Relaxed structures: P-6m2 NbN(10-12) on Pmn21 AgCd2GaS4(100)

5 cells of NbN(10-12) on 2 of AgCd2GaS4(100), with [4-2-2-3] along [001]; the film is strained by +4.9% and +0.8% in the plane and −1.1% along its normal. The learned potential PET-MAD placed the film on the substrate, for up to three pairs of terminations. DFT then relaxed up to 6 Å on each side of the interface, with the rest of the substrate held and the rest of the film rigid, and the same atoms of each slab alone.

The interface (12 Ag, 24 Cd, 12 Ga, 50 N, 50 Nb and 48 S atoms), relaxed in r2SCAN+rVV10:
196
Lattice="6.6091 0 0 0 13.8047 0 0 0 50.4" pbc="T T F"
S 2.684 4.896 7.104
S 2.684 11.798 7.104
S 5.941 2.275 7.663
S 5.941 9.177 7.663
Cd 3.536 2.828 8.032
Cd 0.461 4.504 7.959
Cd 3.536 9.73 8.032
Cd 0.461 11.406 7.959
Ag 3.234 5.634 9.449
Ag 3.234 12.536 9.449
Ga 0.045 1.249 9.545
S 2.342 1.209 9.541
S 2.342 8.111 9.541
Ga 0.045 8.152 9.545
S 5.837 6.006 9.556
S 5.837 12.908 9.556
S 5.892 2.262 11.459
S 5.892 9.165 11.459
Cd 3.35 2.215 11.621
Cd 0.034 4.694 11.563
Cd 3.35 9.117 11.621
Cd 0.034 11.596 11.563
S 2.581 4.654 11.719
S 2.581 11.557 11.719
S 2.542 0.928 13.62
Ag 0.008 1.112 13.62
Ga 3.316 5.688 13.62
S 5.591 5.676 13.62
S 2.542 7.831 13.62
Ag 0.008 8.015 13.62
Ga 3.316 12.591 13.62
S 5.591 12.578 13.62
S 2.567 4.667 15.517
S 2.567 11.569 15.517
Cd 3.335 2.244 15.632
Cd 3.335 9.146 15.632
Cd 0.03 4.659 15.677
Cd 0.03 11.561 15.677
S 5.872 2.236 15.792
S 5.872 9.138 15.792
Ga 0.011 1.214 17.688
S 2.287 1.226 17.688
Ag 3.312 5.79 17.688
S 5.847 5.974 17.688
Ga 0.011 8.116 17.688
S 2.287 8.129 17.688
Ag 3.312 12.692 17.688
S 5.847 12.876 17.688
S 5.872 2.236 19.584
S 5.872 9.138 19.584
Cd 3.335 2.244 19.744
Cd 0.03 4.659 19.699
Cd 3.335 9.146 19.744
Cd 0.03 11.561 19.699
S 2.567 4.667 19.86
S 2.567 11.569 19.86
S 2.542 0.928 21.756
Ag 0.008 1.112 21.756
Ga 3.316 5.688 21.756
S 5.591 5.676 21.756
S 2.542 7.831 21.756
Ag 0.008 8.015 21.756
Ga 3.316 12.591 21.756
S 5.591 12.578 21.756
S 2.567 4.667 23.652
S 2.567 11.569 23.652
Cd 3.335 2.244 23.767
Cd 0.03 4.659 23.812
Cd 3.335 9.146 23.767
Cd 0.03 11.561 23.812
S 5.872 2.236 23.927
S 5.872 9.138 23.927
Ag 3.396 13.129 25.463
S 2.116 1.422 25.835
S 5.878 6.017 25.807
S 2.407 7.977 25.759
Ga 0.14 8.152 25.816
Ga 6.456 1.226 25.885
Ag 3.372 5.619 25.901
S 5.876 12.841 25.897
Cd 3.696 9.279 27.46
S 2.79 11.654 27.462
S 6.215 9.232 27.738
S 5.486 2.169 27.752
Cd 6.423 4.524 27.78
Cd 0.292 11.696 27.948
S 2.385 4.551 28.021
Cd 2.922 2.028 28.137
Ga 3.499 12.308 29.498
S 1.276 0.648 29.623
S 5.583 6.11 29.659
S 3.211 8.634 29.796
Ag 4.903 0.698 30.147
Ga 1.828 4.316 30.186
Ag 0.567 8.524 30.214
S 5.632 11.383 30.677
Nb 4.745 7.536 31.522
Nb 3.444 10.397 31.547
Nb 0.921 2.152 31.578
Nb 6.246 4.835 31.604
Nb 2.254 13.207 31.581
N 0.372 0.11 32.48
N 5.666 2.877 32.46
N 4.314 5.614 32.494
N 2.985 8.34 32.545
N 1.727 11.174 32.458
Nb 3.736 1.869 32.725
Nb 6.352 10.062 32.66
Nb 5.046 12.898 32.681
Nb 2.391 4.601 32.785
Nb 1.06 7.354 32.752
N 5.672 8.025 33.534
N 4.377 10.783 33.511
N 3.059 13.595 33.544
N 1.731 2.522 33.578
N 0.397 5.281 33.589
Nb 6.353 1.477 34.008
Nb 5.022 4.254 34.031
Nb 3.703 7.008 34.038
Nb 2.376 9.769 34.021
Nb 1.063 12.531 34.007
N 4.37 2.172 34.819
N 1.709 7.698 34.838
N 0.397 10.459 34.803
N 5.692 13.211 34.806
N 3.046 4.941 34.858
Nb 2.418 1.152 35.21
Nb 1.087 3.909 35.229
Nb 6.372 6.675 35.221
Nb 5.061 9.438 35.199
Nb 3.746 12.195 35.202
N 3.092 10.139 36.05
N 1.77 12.894 36.045
N 0.446 1.846 36.054
N 5.732 4.611 36.066
N 4.41 7.376 36.065
Nb 5.065 0.807 36.469
Nb 3.741 3.569 36.479
Nb 2.415 6.331 36.483
Nb 1.093 9.096 36.471
Nb 6.387 11.852 36.462
N 3.099 1.51 37.291
N 1.777 4.271 37.291
N 0.455 7.032 37.291
N 5.743 9.793 37.291
N 4.421 12.554 37.291
Nb 1.124 0.477 37.699
Nb 6.411 3.238 37.699
Nb 5.089 5.999 37.699
Nb 3.767 8.76 37.699
Nb 2.446 11.521 37.699
N 5.776 1.186 38.5
N 4.454 3.947 38.5
N 3.132 6.708 38.5
N 1.81 9.469 38.5
N 0.488 12.23 38.5
Nb 3.776 0.138 38.949
Nb 2.454 2.899 38.949
Nb 1.132 5.66 38.949
Nb 6.419 8.421 38.949
Nb 5.097 11.181 38.949
N 1.823 0.843 39.796
N 0.501 3.604 39.796
N 5.788 6.365 39.796
N 4.467 9.126 39.796
N 3.145 11.887 39.796
Nb 5.145 2.58 40.151
Nb 3.824 5.341 40.151
Nb 2.502 8.102 40.151
Nb 1.18 10.863 40.151
Nb 6.467 13.624 40.151
N 4.506 0.519 40.898
N 3.184 3.28 40.898
N 1.863 6.041 40.898
N 0.541 8.802 40.898
N 5.828 11.562 40.898
Nb 1.141 2.207 41.538
Nb 6.428 4.968 41.538
Nb 5.107 7.728 41.538
Nb 3.785 10.489 41.538
Nb 2.463 13.25 41.538
N 0.521 0.17 42.137
N 5.808 2.931 42.137
N 4.486 5.692 42.137
N 3.164 8.453 42.137
N 1.843 11.214 42.137
Nb 3.935 1.896 42.617
Nb 2.613 4.657 42.617
Nb 1.291 7.418 42.617
Nb 6.579 10.179 42.617
Nb 5.257 12.94 42.617
N 3.716 0.081 43.325
N 2.394 2.842 43.325
N 1.072 5.603 43.325
N 6.359 8.364 43.325
N 5.037 11.125 43.325

The strained slab of P-6m2 NbN(10-12) alone (50 N and 50 Nb atoms), relaxed in r2SCAN+rVV10:
100
Lattice="6.6091 0 0 0 13.8047 0 0 0 25.6" pbc="T T F"
Nb 1.036 2.231 6.965
Nb 6.324 4.991 6.965
Nb 5.002 7.751 6.966
Nb 3.68 10.514 6.965
Nb 2.358 13.274 6.966
N 0.397 0.111 7.756
N 5.684 2.872 7.756
N 4.363 5.633 7.756
N 3.041 8.394 7.756
N 1.719 11.155 7.757
Nb 3.701 1.849 8.031
Nb 2.379 4.61 8.031
Nb 1.058 7.371 8.031
Nb 6.345 10.132 8.031
Nb 5.023 12.893 8.031
N 1.704 2.532 8.903
N 0.383 5.293 8.903
N 5.67 8.054 8.903
N 4.348 10.815 8.903
N 3.026 13.575 8.903
Nb 6.345 1.5 9.312
Nb 5.023 4.261 9.312
Nb 3.701 7.022 9.312
Nb 2.38 9.783 9.312
Nb 1.058 12.543 9.312
N 4.365 2.188 10.138
N 3.043 4.949 10.138
N 1.721 7.71 10.138
N 0.399 10.47 10.138
N 5.686 13.231 10.138
Nb 2.419 1.175 10.542
Nb 1.097 3.936 10.542
Nb 6.384 6.696 10.542
Nb 5.062 9.457 10.542
Nb 3.741 12.218 10.542
N 0.447 1.866 11.374
N 5.734 4.627 11.374
N 4.412 7.388 11.374
N 3.09 10.149 11.374
N 1.768 12.91 11.374
Nb 5.069 0.83 11.785
Nb 3.748 3.591 11.785
Nb 2.426 6.351 11.785
Nb 1.104 9.112 11.785
Nb 6.391 11.873 11.785
N 3.102 1.527 12.609
N 1.781 4.288 12.609
N 0.459 7.049 12.609
N 5.746 9.81 12.609
N 4.424 12.571 12.609
Nb 1.127 0.494 13.017
Nb 6.414 3.255 13.017
Nb 5.093 6.016 13.017
Nb 3.771 8.777 13.017
Nb 2.449 11.537 13.017
N 5.779 1.203 13.818
N 4.457 3.963 13.818
N 3.135 6.724 13.818
N 1.813 9.485 13.818
N 0.492 12.246 13.818
Nb 3.779 0.154 14.267
Nb 2.457 2.915 14.267
Nb 1.135 5.676 14.267
Nb 6.423 8.437 14.267
Nb 5.101 11.198 14.267
N 1.826 0.86 15.114
N 0.504 3.621 15.114
N 5.792 6.382 15.114
N 4.47 9.143 15.114
N 3.148 11.903 15.114
Nb 5.149 2.597 15.469
Nb 3.827 5.358 15.469
Nb 2.505 8.119 15.469
Nb 1.183 10.88 15.469
Nb 6.47 13.64 15.469
N 4.51 0.535 16.215
N 3.188 3.296 16.215
N 1.866 6.057 16.215
N 0.544 8.818 16.215
N 5.831 11.579 16.215
Nb 1.145 2.223 16.856
Nb 6.432 4.984 16.856
Nb 5.11 7.745 16.856
Nb 3.788 10.506 16.856
Nb 2.466 13.267 16.856
N 0.524 0.187 17.454
N 5.811 2.947 17.454
N 4.49 5.708 17.454
N 3.168 8.469 17.454
N 1.846 11.23 17.454
Nb 3.938 1.913 17.935
Nb 2.616 4.674 17.935
Nb 1.295 7.434 17.935
Nb 6.582 10.195 17.935
Nb 5.26 12.956 17.935
N 3.719 0.098 18.643
N 2.397 2.858 18.643
N 1.075 5.62 18.643
N 6.363 8.38 18.643
N 5.041 11.141 18.643

The interface (12 Ag, 24 Cd, 12 Ga, 50 N, 50 Nb and 48 S atoms), relaxed in r2SCAN+rVV10:
196
Lattice="6.6091 0 0 0 13.8047 0 0 0 50.4" pbc="T T F"
S 2.26 1.436 7.196
S 2.26 8.338 7.196
S 5.91 5.937 7.292
S 5.91 12.839 7.292
Ga 0.283 0.88 7.923
Ag 3.529 6.31 7.905
Ga 0.283 7.782 7.923
Ag 3.529 13.212 7.905
Cd 3.299 2.227 9.348
Cd 0.031 4.655 9.325
Cd 3.299 9.129 9.348
Cd 0.031 11.557 9.325
S 5.863 2.232 9.375
S 5.863 9.135 9.375
S 2.572 4.667 9.579
S 2.572 11.569 9.579
S 2.583 0.945 11.445
S 5.599 5.622 11.448
S 2.583 7.848 11.445
S 5.599 12.524 11.448
Ag 0.047 1.029 11.537
Ga 3.32 5.684 11.472
Ag 0.047 7.931 11.537
Ga 3.32 12.586 11.472
S 2.567 4.667 13.363
S 2.567 11.569 13.363
Cd 3.335 2.244 13.479
Cd 0.03 4.659 13.523
Cd 3.335 9.146 13.479
Cd 0.03 11.561 13.523
S 5.872 2.236 13.638
S 5.872 9.138 13.638
Ga 0.011 1.214 15.535
S 2.287 1.226 15.535
Ag 3.312 5.79 15.535
S 5.847 5.974 15.535
Ga 0.011 8.116 15.535
S 2.287 8.129 15.535
Ag 3.312 12.692 15.535
S 5.847 12.876 15.535
S 5.872 2.236 17.431
S 5.872 9.138 17.431
Cd 0.03 4.659 17.546
Cd 0.03 11.561 17.546
Cd 3.335 2.244 17.591
Cd 3.335 9.146 17.591
S 2.567 4.667 17.706
S 2.567 11.569 17.706
S 2.542 0.928 19.602
Ag 0.008 1.112 19.602
Ga 3.316 5.688 19.602
S 5.591 5.676 19.602
S 2.542 7.831 19.602
Ag 0.008 8.015 19.602
Ga 3.316 12.591 19.602
S 5.591 12.578 19.602
S 2.567 4.667 21.498
S 2.567 11.569 21.498
Cd 3.335 2.244 21.614
Cd 3.335 9.146 21.614
Cd 0.03 4.659 21.658
Cd 0.03 11.561 21.658
S 5.872 2.236 21.774
S 5.872 9.138 21.774
Ga 0.011 1.214 23.67
S 2.287 1.226 23.67
Ag 3.312 5.79 23.67
S 5.847 5.974 23.67
Ga 0.011 8.116 23.67
S 2.287 8.129 23.67
Ag 3.312 12.692 23.67
S 5.847 12.876 23.67
S 5.87 2.488 25.401
Cd 3.395 2.531 25.483
Cd 0.147 11.464 25.619
S 5.931 9.035 25.653
Cd 3.42 8.962 25.79
S 2.686 11.367 25.794
Cd 6.504 4.957 25.889
S 2.425 4.753 25.963
S 2.5 0.747 26.977
Ag 6.47 1.182 27.397
Ga 3.506 12.617 27.509
S 2.161 7.716 27.591
S 5.768 12.617 27.651
Ga 3.074 5.679 27.947
S 5.344 5.471 28.129
Ag 6.168 7.909 28.238
Cd 2.031 1.716 29.139
Cd 6.121 3.205 29.279
S 4.663 9.495 29.531
S 2.675 12.213 29.605
Cd 1.805 8.456 29.967
Cd 6.494 12.106 30.035
S 2.275 4.988 30.093
S 4.868 1.14 30.687
Nb 4.049 11.03 31.447
Nb 2.785 0.154 31.475
Nb 1.623 3.014 31.526
Nb 0.37 5.845 31.478
Nb 5.618 8.397 31.491
N 6.324 3.674 32.338
N 5.014 6.44 32.323
N 1.027 0.926 32.387
N 3.618 9.148 32.412
N 2.287 11.891 32.416
Nb 4.348 2.617 32.627
Nb 3.029 5.381 32.591
Nb 5.672 13.629 32.606
Nb 1.683 8.206 32.712
Nb 0.376 10.908 32.673
N 3.678 0.535 33.447
N 4.974 11.571 33.445
N 2.355 3.324 33.498
N 1.042 6.08 33.465
N 6.294 8.851 33.513
Nb 0.378 2.275 33.908
Nb 5.662 5.048 33.867
Nb 4.336 7.805 33.919
Nb 3.015 10.57 33.95
Nb 1.688 13.326 33.932
N 6.314 0.21 34.719
N 5.005 2.961 34.716
N 3.691 5.735 34.72
N 2.367 8.489 34.78
N 1.026 11.248 34.752
Nb 3.053 1.948 35.126
Nb 1.741 4.715 35.119
Nb 0.401 7.465 35.139
Nb 5.682 10.225 35.132
Nb 4.37 12.99 35.116
N 6.37 5.401 35.946
N 1.083 2.646 35.959
N 5.044 8.162 35.968
N 3.722 10.93 35.975
N 2.403 13.691 35.961
Nb 5.702 1.607 36.371
Nb 4.386 4.37 36.367
Nb 3.061 7.123 36.383
Nb 1.73 9.884 36.394
Nb 0.407 12.648 36.382
N 3.735 2.304 37.2
N 2.413 5.064 37.2
N 1.092 7.825 37.2
N 6.379 10.586 37.2
N 5.057 13.347 37.2
Nb 1.76 1.27 37.608
Nb 0.438 4.031 37.608
Nb 5.725 6.792 37.608
Nb 4.404 9.553 37.608
Nb 3.082 12.314 37.608
N 6.412 1.979 38.41
N 5.09 4.74 38.41
N 3.768 7.501 38.41
N 2.446 10.262 38.41
N 1.125 13.023 38.41
Nb 4.412 0.931 38.858
Nb 3.09 3.692 38.858
Nb 1.768 6.453 38.858
Nb 0.446 9.213 38.858
Nb 5.734 11.975 38.858
N 2.459 1.636 39.705
N 1.137 4.397 39.705
N 6.425 7.158 39.705
N 5.103 9.919 39.705
N 3.781 12.68 39.705
Nb 0.494 0.612 40.06
Nb 5.782 3.373 40.06
Nb 4.46 6.134 40.06
Nb 3.138 8.895 40.06
Nb 1.816 11.656 40.06
N 5.143 1.312 40.807
N 3.821 4.073 40.807
N 2.499 6.834 40.807
N 1.177 9.595 40.807
N 6.464 12.355 40.807
Nb 3.099 0.239 41.447
Nb 1.777 3 41.447
Nb 0.456 5.761 41.447
Nb 5.743 8.521 41.447
Nb 4.421 11.282 41.447
N 1.157 0.963 42.046
N 6.444 3.724 42.046
N 5.122 6.485 42.046
N 3.801 9.246 42.046
N 2.479 12.007 42.046
Nb 4.571 2.689 42.526
Nb 3.249 5.45 42.526
Nb 1.927 8.211 42.526
Nb 0.606 10.972 42.526
Nb 5.893 13.733 42.526
N 4.352 0.874 43.235
N 3.03 3.635 43.235
N 1.708 6.396 43.235
N 0.386 9.157 43.235
N 5.674 11.918 43.235

The interface (12 Ag, 24 Cd, 12 Ga, 50 N, 50 Nb and 48 S atoms), relaxed in r2SCAN+rVV10:
196
Lattice="6.6091 0 0 0 13.8047 0 0 0 50.4" pbc="T T F"
S 2.684 4.896 7.237
S 2.684 11.798 7.237
S 5.941 2.275 7.796
S 5.941 9.177 7.796
Cd 0.461 4.504 8.092
Cd 0.461 11.406 8.092
Cd 3.536 2.828 8.166
Cd 3.536 9.73 8.166
Ag 3.234 5.634 9.582
Ag 3.234 12.536 9.582
Ga 0.045 1.249 9.678
S 2.342 1.209 9.675
S 5.837 6.006 9.689
S 2.342 8.111 9.675
Ga 0.045 8.152 9.678
S 5.837 12.908 9.689
S 5.892 2.262 11.593
S 5.892 9.165 11.593
Cd 0.034 4.694 11.696
Cd 0.034 11.596 11.696
Cd 3.35 2.215 11.754
Cd 3.35 9.117 11.754
S 2.581 4.654 11.852
S 2.581 11.557 11.852
S 2.542 0.928 13.754
Ag 0.008 1.112 13.754
Ga 3.316 5.688 13.754
S 5.591 5.676 13.754
S 2.542 7.831 13.754
Ag 0.008 8.015 13.754
Ga 3.316 12.591 13.754
S 5.591 12.578 13.754
S 2.567 4.667 15.65
S 2.567 11.569 15.65
Cd 3.335 2.244 15.765
Cd 0.03 4.659 15.81
Cd 3.335 9.146 15.765
Cd 0.03 11.561 15.81
S 5.872 2.236 15.925
S 5.872 9.138 15.925
Ga 0.011 1.214 17.821
S 2.287 1.226 17.821
Ag 3.312 5.79 17.821
S 5.847 5.974 17.821
Ga 0.011 8.116 17.821
S 2.287 8.129 17.821
Ag 3.312 12.692 17.821
S 5.847 12.876 17.821
S 5.872 2.236 19.717
S 5.872 9.138 19.717
Cd 0.03 4.659 19.833
Cd 0.03 11.561 19.833
Cd 3.335 2.244 19.877
Cd 3.335 9.146 19.877
S 2.567 4.667 19.993
S 2.567 11.569 19.993
S 2.542 0.928 21.889
Ag 0.008 1.112 21.889
Ga 3.316 5.688 21.889
S 5.591 5.676 21.889
S 2.542 7.831 21.889
Ag 0.008 8.015 21.889
Ga 3.316 12.591 21.889
S 5.591 12.578 21.889
S 2.567 4.667 23.785
S 2.567 11.569 23.785
Cd 3.335 2.244 23.9
Cd 0.03 4.659 23.945
Cd 3.335 9.146 23.9
Cd 0.03 11.561 23.945
S 5.872 2.236 24.06
S 5.872 9.138 24.06
S 5.744 6.075 25.822
S 2.37 1.004 25.905
Ga 0.097 1.166 25.887
Ag 3.219 6.084 25.856
Ga 6.554 8.175 25.99
S 5.877 12.84 25.986
S 2.201 8.379 26.101
Ag 3.344 12.424 26.155
S 5.964 2.169 27.745
S 2.298 4.581 27.716
S 5.56 9.424 27.664
Cd 3.381 2.289 27.783
Cd 6.392 4.676 27.83
Cd 0.01 11.702 28.11
Cd 3.069 8.989 28.429
S 2.506 11.536 28.525
S 5.12 5.778 29.584
Ga 3.007 5.136 29.797
Ag 5.584 8.246 29.76
S 1.698 7.677 30.135
S 5.571 13.034 30.09
Ag 0.145 2.296 30.185
S 4.049 2.246 30.266
Ga 3.393 12.139 30.514
N 4.101 10.858 31.808
N 2.825 13.491 31.792
N 1.422 2.489 31.911
N 5.498 8.093 31.911
N 0.163 5.303 31.99
Nb 4.63 0.707 32.116
Nb 0.675 8.961 32.148
Nb 3.252 3.491 32.174
Nb 1.965 6.202 32.178
Nb 5.955 11.709 32.171
N 1.201 10.991 33.047
N 5.148 2.707 33.09
N 3.85 5.493 33.072
N 2.555 8.272 33.094
N 6.499 13.768 33.052
Nb 1.933 0.968 33.211
Nb 0.585 3.795 33.223
Nb 5.878 6.593 33.261
Nb 4.556 9.356 33.271
Nb 3.241 12.062 33.337
N 3.885 0.339 34.176
N 2.58 3.121 34.204
N 1.294 5.923 34.244
N 6.547 8.645 34.212
N 5.207 11.402 34.199
Nb 5.843 1.35 34.577
Nb 4.521 4.122 34.591
Nb 3.216 6.904 34.597
Nb 1.893 9.648 34.596
Nb 0.564 12.408 34.589
N 1.223 0.677 35.395
N 6.507 3.441 35.409
N 5.192 6.206 35.418
N 3.877 8.973 35.422
N 2.546 11.725 35.431
Nb 3.169 1.696 35.799
Nb 1.855 4.466 35.812
Nb 0.539 7.231 35.817
Nb 5.818 9.987 35.815
Nb 4.499 12.748 35.818
N 5.149 1.009 36.646
N 3.824 3.769 36.652
N 2.506 6.536 36.66
N 1.185 9.296 36.659
N 6.475 12.054 36.654
Nb 0.522 2.045 37.05
Nb 5.809 4.806 37.05
Nb 4.487 7.567 37.05
Nb 3.165 10.328 37.05
Nb 1.843 13.089 37.05
N 2.486 1.344 37.88
N 1.165 4.105 37.88
N 6.452 6.866 37.88
N 5.13 9.627 37.88
N 3.808 12.388 37.88
Nb 4.458 2.374 38.285
Nb 3.137 5.135 38.285
Nb 1.815 7.896 38.285
Nb 0.493 10.657 38.285
Nb 5.78 13.418 38.285
N 6.425 1.675 39.097
N 5.103 4.436 39.097
N 3.781 7.197 39.097
N 2.459 9.958 39.097
N 1.137 12.719 39.097
Nb 1.811 2.721 39.547
Nb 0.489 5.482 39.547
Nb 5.777 8.242 39.547
Nb 4.455 11.003 39.547
Nb 3.133 13.764 39.547
N 3.755 2.003 40.365
N 2.433 4.764 40.365
N 1.111 7.525 40.365
N 6.399 10.286 40.365
N 5.077 13.047 40.365
Nb 0.456 0.288 40.752
Nb 5.743 3.049 40.752
Nb 4.422 5.81 40.752
Nb 3.1 8.571 40.752
Nb 1.778 11.332 40.752
N 1.105 2.355 41.572
N 6.393 5.116 41.572
N 5.071 7.877 41.572
N 3.749 10.638 41.572
N 2.427 13.399 41.572
Nb 4.433 0.65 42.086
Nb 3.111 3.411 42.086
Nb 1.789 6.172 42.086
Nb 0.467 8.933 42.086
Nb 5.755 11.694 42.086
N 5.032 2.655 42.729
N 3.71 5.416 42.729
N 2.389 8.177 42.729
N 1.067 10.938 42.729
N 6.354 13.698 42.729
Nb 1.504 0.829 43.18
Nb 0.182 3.59 43.18
Nb 5.469 6.351 43.18
Nb 4.147 9.112 43.18
Nb 2.825 11.873 43.18

The strained slab of P-6m2 NbN(10-12) alone (50 N and 50 Nb atoms), relaxed in r2SCAN+rVV10:
100
Lattice="6.6091 0 0 0 13.8047 0 0 0 25.6" pbc="T T F"
N 1.606 2.575 7.137
N 0.284 5.336 7.137
N 5.572 8.097 7.137
N 4.25 10.858 7.137
N 2.928 13.619 7.137
Nb 4.579 0.667 7.477
Nb 3.257 3.428 7.477
Nb 1.935 6.189 7.477
Nb 0.613 8.95 7.477
Nb 5.901 11.711 7.477
N 5.196 2.736 8.348
N 3.874 5.497 8.348
N 2.553 8.258 8.348
N 1.231 11.018 8.348
N 6.518 13.78 8.348
Nb 1.91 1.026 8.545
Nb 0.589 3.787 8.545
Nb 5.876 6.548 8.545
Nb 4.554 9.309 8.545
Nb 3.232 12.07 8.545
N 3.912 0.365 9.489
N 2.59 3.126 9.489
N 1.268 5.887 9.489
N 6.556 8.648 9.489
N 5.234 11.409 9.489
Nb 5.88 1.375 9.874
Nb 4.558 4.136 9.874
Nb 3.236 6.896 9.874
Nb 1.915 9.658 9.874
Nb 0.593 12.418 9.874
N 1.25 0.69 10.692
N 6.537 3.45 10.692
N 5.215 6.211 10.692
N 3.894 8.972 10.692
N 2.572 11.733 10.692
Nb 3.196 1.712 11.089
Nb 1.874 4.472 11.089
Nb 0.553 7.233 11.089
Nb 5.84 9.994 11.089
Nb 4.518 12.755 11.089
N 5.171 1.019 11.935
N 3.849 3.78 11.935
N 2.527 6.54 11.935
N 1.205 9.302 11.935
N 6.493 12.062 11.935
Nb 0.544 2.054 12.328
Nb 5.831 4.815 12.328
Nb 4.51 7.576 12.328
Nb 3.188 10.337 12.328
Nb 1.866 13.098 12.328
N 2.509 1.353 13.158
N 1.187 4.114 13.158
N 6.474 6.875 13.158
N 5.152 9.636 13.158
N 3.831 12.397 13.158
Nb 4.481 2.383 13.563
Nb 3.159 5.144 13.563
Nb 1.837 7.905 13.563
Nb 0.515 10.666 13.563
Nb 5.803 13.427 13.563
N 6.447 1.684 14.375
N 5.125 4.445 14.375
N 3.803 7.206 14.375
N 2.482 9.967 14.375
N 1.16 12.728 14.375
Nb 1.834 2.73 14.825
Nb 0.512 5.491 14.825
Nb 5.799 8.252 14.825
Nb 4.477 11.012 14.825
Nb 3.156 13.773 14.825
N 3.778 2.012 15.643
N 2.456 4.773 15.643
N 1.134 7.534 15.643
N 6.421 10.295 15.643
N 5.099 13.056 15.643
Nb 0.479 0.297 16.03
Nb 5.766 3.058 16.03
Nb 4.444 5.819 16.03
Nb 3.122 8.58 16.03
Nb 1.8 11.341 16.03
N 1.128 2.364 16.85
N 6.415 5.125 16.85
N 5.093 7.886 16.85
N 3.771 10.647 16.85
N 2.45 13.408 16.85
Nb 4.455 0.659 17.364
Nb 3.133 3.42 17.364
Nb 1.812 6.181 17.364
Nb 0.49 8.942 17.364
Nb 5.777 11.703 17.364
N 5.055 2.664 18.007
N 3.733 5.425 18.007
N 2.411 8.186 18.007
N 1.089 10.947 18.007
N 6.377 13.707 18.007
Nb 1.526 0.838 18.458
Nb 0.204 3.599 18.458
Nb 5.492 6.36 18.458
Nb 4.17 9.121 18.458
Nb 2.848 11.882 18.458
